Relaxed structures: P-6m2 WN(10-10) on I41/amd MoB(001)

9 cells of WN(10-10) on 8 of MoB(001), with [0001] along [1-10]; the film is strained by +3.2% and +1.7% in the plane and −1.6% along its normal. The learned potential PET-MAD placed the film on the substrate, for up to three pairs of terminations. DFT then relaxed up to 6 Å on each side of the interface, with the rest of the substrate held and the rest of the film rigid, and the same atoms of each slab alone.

The interface (48 B, 48 Mo, 45 N and 45 W atoms), relaxed in r2SCAN+rVV10:
186
Lattice="6.2301 6.2301 0 -6.2301 6.2301 0 0 0 38.4" pbc="T T F"
B -1.557 3.119 7.693
B 1.558 3.119 7.693
B -4.672 6.234 7.693
B -1.557 6.234 7.693
B 1.558 6.234 7.693
B 4.673 6.234 7.693
B -1.557 9.349 7.693
B 1.558 9.349 7.693
Mo 0 1.559 8.023
Mo -3.115 4.674 8.023
Mo 0 4.674 8.023
Mo 3.115 4.674 8.023
Mo -3.115 7.789 8.023
Mo 0 7.789 8.023
Mo 3.115 7.789 8.023
Mo 0 10.904 8.023
Mo -1.558 3.115 9.924
Mo 1.557 3.115 9.924
Mo -4.673 6.23 9.924
Mo -1.558 6.23 9.924
Mo 1.557 6.23 9.924
Mo 4.672 6.23 9.924
Mo -1.558 9.345 9.924
Mo 1.557 9.345 9.924
B -0.002 1.557 10.555
B -3.117 4.672 10.555
B -0.002 4.672 10.555
B 3.113 4.672 10.555
B -3.117 7.787 10.555
B -0.002 7.787 10.555
B 3.113 7.787 10.555
B -0.002 10.902 10.555
B 1.556 1.558 11.627
B -1.559 4.673 11.627
B 1.556 4.673 11.627
B 4.671 4.673 11.627
B -1.559 7.788 11.627
B 1.556 7.788 11.627
B 4.671 7.788 11.627
B 1.556 10.903 11.627
Mo -0.001 0.002 12.326
Mo -3.116 3.117 12.326
Mo -0.001 3.117 12.326
Mo 3.114 3.117 12.326
Mo -3.116 6.232 12.326
Mo -0.001 6.232 12.326
Mo 3.114 6.232 12.326
Mo -0.001 9.347 12.326
Mo -4.674 4.688 14.135
Mo -1.568 4.685 14.11
Mo 1.559 4.66 14.098
Mo 4.678 4.685 14.114
Mo -4.672 7.775 14.135
Mo -1.566 7.78 14.114
Mo 1.557 7.804 14.1
Mo 4.679 7.777 14.112
B 0.006 3.11 14.81
B 3.105 3.112 14.817
B -0.017 6.232 14.797
B 3.132 6.232 14.801
B 0.01 9.352 14.816
B 3.103 9.354 14.818
B -6.226 6.232 14.869
B -3.125 6.232 14.871
B -0.01 4.672 15.816
B 3.122 4.674 15.832
B -0.008 7.794 15.833
B 3.122 7.793 15.828
B 0.009 1.554 15.867
B -3.125 4.68 15.869
B -3.126 7.782 15.872
B 0.008 10.909 15.865
Mo -1.563 3.113 16.49
Mo 1.556 6.236 16.457
Mo -1.554 9.35 16.491
Mo 1.554 3.11 16.571
Mo -4.676 6.229 16.641
Mo -1.565 6.231 16.578
Mo 4.68 6.232 16.587
Mo 1.555 9.357 16.581
Mo 3.129 4.646 18.325
Mo -0.008 4.667 18.309
Mo -0.036 7.805 18.328
Mo 3.148 7.825 18.32
Mo -0.033 1.61 18.517
Mo -3.07 4.644 18.515
Mo -3.089 7.817 18.472
Mo -0.046 10.862 18.512
B 1.559 6.234 18.574
B -1.546 3.132 18.677
B -1.571 9.336 18.689
B 1.572 3.189 19.059
B -1.483 6.241 19.069
B 4.555 6.25 19.078
B 1.57 9.24 19.066
B -4.659 6.248 19.165
N 1.705 3.905 20.448
N 3.849 6.295 20.468
N -0.774 6.379 20.452
N 1.617 8.52 20.457
W 1.287 5.968 20.565
N -2.697 8.2 20.644
N -0.413 10.499 20.606
N -0.412 2.026 20.656
N -2.65 4.262 20.66
N -4.671 6.234 20.657
W -0.498 4.17 21.205
W 3.686 4.182 21.194
W -0.513 8.364 21.194
W 5.733 6.255 21.278
W 3.631 8.311 21.251
W 1.57 10.407 21.27
W 1.571 2.057 21.404
W -2.612 6.232 21.411
N 2.665 7.349 22.849
N -1.614 3.067 22.907
N 2.716 3.383 22.876
N 0.465 5.13 22.87
N 4.691 5.249 22.9
N -1.336 7.379 22.876
N 0.548 9.363 22.896
N 0.458 0.913 22.959
N -3.798 5.115 22.959
W 0.661 3.132 23.64
W -1.512 5.296 23.647
W 2.624 5.33 23.587
W 0.63 7.306 23.586
W -3.753 7.116 23.704
W 4.675 7.325 23.684
W -1.608 9.304 23.684
W 2.637 9.355 23.686
W 0.423 11.342 23.707
N -0.554 2.04 25.317
N -2.63 4.117 25.317
N 1.523 4.117 25.317
N -4.707 6.193 25.317
N -0.554 6.193 25.317
N 3.6 6.193 25.317
N -2.63 8.27 25.317
N 1.523 8.27 25.317
N -0.554 10.347 25.317
W 1.525 2.042 26.112
W -0.552 4.119 26.112
W 3.601 4.119 26.112
W -2.629 6.195 26.112
W 1.525 6.195 26.112
W 5.678 6.195 26.112
W -0.552 8.272 26.112
W 3.601 8.272 26.112
W 1.525 10.349 26.112
N 0.486 1.008 27.726
N -1.591 3.084 27.726
N 2.563 3.084 27.726
N -3.667 5.161 27.726
N 0.486 5.161 27.726
N 4.64 5.161 27.726
N -1.59 7.238 27.726
N 2.563 7.238 27.726
N 0.486 9.314 27.726
W 0.492 3.091 28.561
W -1.585 5.168 28.561
W 2.568 5.168 28.561
W -3.662 7.245 28.561
W 0.492 7.245 28.561
W 4.645 7.245 28.561
W -1.585 9.321 28.561
W 2.568 9.321 28.561
W 0.492 11.398 28.561
N -0.547 2.051 30.197
N -2.623 4.128 30.197
N 1.53 4.128 30.197
N -4.7 6.204 30.197
N -0.547 6.204 30.197
N 3.607 6.204 30.197
N -2.624 8.281 30.197
N 1.53 8.281 30.197
N -0.547 10.357 30.197
W 1.529 2.049 30.855
W -0.548 4.126 30.855
W 3.605 4.126 30.855
W -2.625 6.202 30.855
W 1.529 6.203 30.855
W 5.682 6.203 30.855
W -0.548 8.279 30.855
W 3.605 8.279 30.855
W 1.529 10.356 30.855

The strained slab of P-6m2 WN(10-10) alone (45 N and 45 W atoms), relaxed in r2SCAN+rVV10:
90
Lattice="6.2301 6.2301 0 -6.2301 6.2301 0 0 0 24" pbc="T T F"
N -0.527 2.071 6.856
N -2.604 4.148 6.856
N 1.549 4.148 6.858
N -4.681 6.225 6.856
N -0.528 6.225 6.857
N 3.626 6.225 6.856
N -2.604 8.301 6.855
N 1.549 8.302 6.857
N -0.527 10.378 6.857
W 1.543 2.076 7.527
W -0.534 4.153 7.527
W 3.618 4.154 7.527
W -2.61 6.229 7.527
W 1.541 6.232 7.527
W 5.695 6.231 7.527
W -0.536 8.308 7.527
W 3.619 8.307 7.527
W 1.542 10.384 7.527
N 0.511 1.037 9.184
N -1.565 3.114 9.184
N 2.588 3.113 9.184
N -3.642 5.19 9.184
N 0.511 5.19 9.184
N 4.665 5.19 9.184
N -1.565 7.267 9.184
N 2.589 7.266 9.184
N 0.512 9.343 9.184
W 0.509 3.108 9.919
W -1.568 5.186 9.919
W 2.586 5.185 9.919
W -3.644 7.262 9.919
W 0.509 7.262 9.919
W 4.662 7.262 9.919
W -1.568 9.339 9.919
W 2.586 9.339 9.919
W 0.509 11.415 9.919
N -0.536 2.069 11.579
N -2.612 4.146 11.579
N 1.541 4.146 11.579
N -4.689 6.223 11.579
N -0.536 6.223 11.579
N 3.618 6.223 11.579
N -2.612 8.299 11.579
N 1.541 8.299 11.579
N -0.536 10.376 11.579
W 1.543 2.071 12.374
W -0.534 4.148 12.374
W 3.619 4.148 12.374
W -2.611 6.224 12.374
W 1.543 6.224 12.374
W 5.696 6.225 12.374
W -0.534 8.301 12.374
W 3.619 8.301 12.374
W 1.543 10.378 12.374
N 0.504 1.037 13.988
N -1.572 3.114 13.988
N 2.581 3.114 13.988
N -3.649 5.19 13.988
N 0.504 5.19 13.988
N 4.658 5.19 13.988
N -1.573 7.267 13.988
N 2.581 7.267 13.988
N 0.504 9.344 13.988
W 0.51 3.12 14.823
W -1.567 5.197 14.823
W 2.586 5.197 14.823
W -3.644 7.274 14.823
W 0.51 7.274 14.823
W 4.663 7.274 14.823
W -1.567 9.351 14.823
W 2.586 9.351 14.823
W 0.51 11.427 14.823
N -0.529 2.08 16.459
N -2.606 4.157 16.459
N 1.548 4.157 16.459
N -4.682 6.233 16.459
N -0.529 6.233 16.459
N 3.625 6.233 16.459
N -2.606 8.31 16.459
N 1.548 8.31 16.459
N -0.529 10.387 16.459
W 1.547 2.078 17.118
W -0.53 4.155 17.118
W 3.623 4.155 17.118
W -2.607 6.232 17.118
W 1.547 6.232 17.118
W 5.7 6.232 17.118
W -0.53 8.308 17.118
W 3.623 8.308 17.118
W 1.547 10.385 17.118
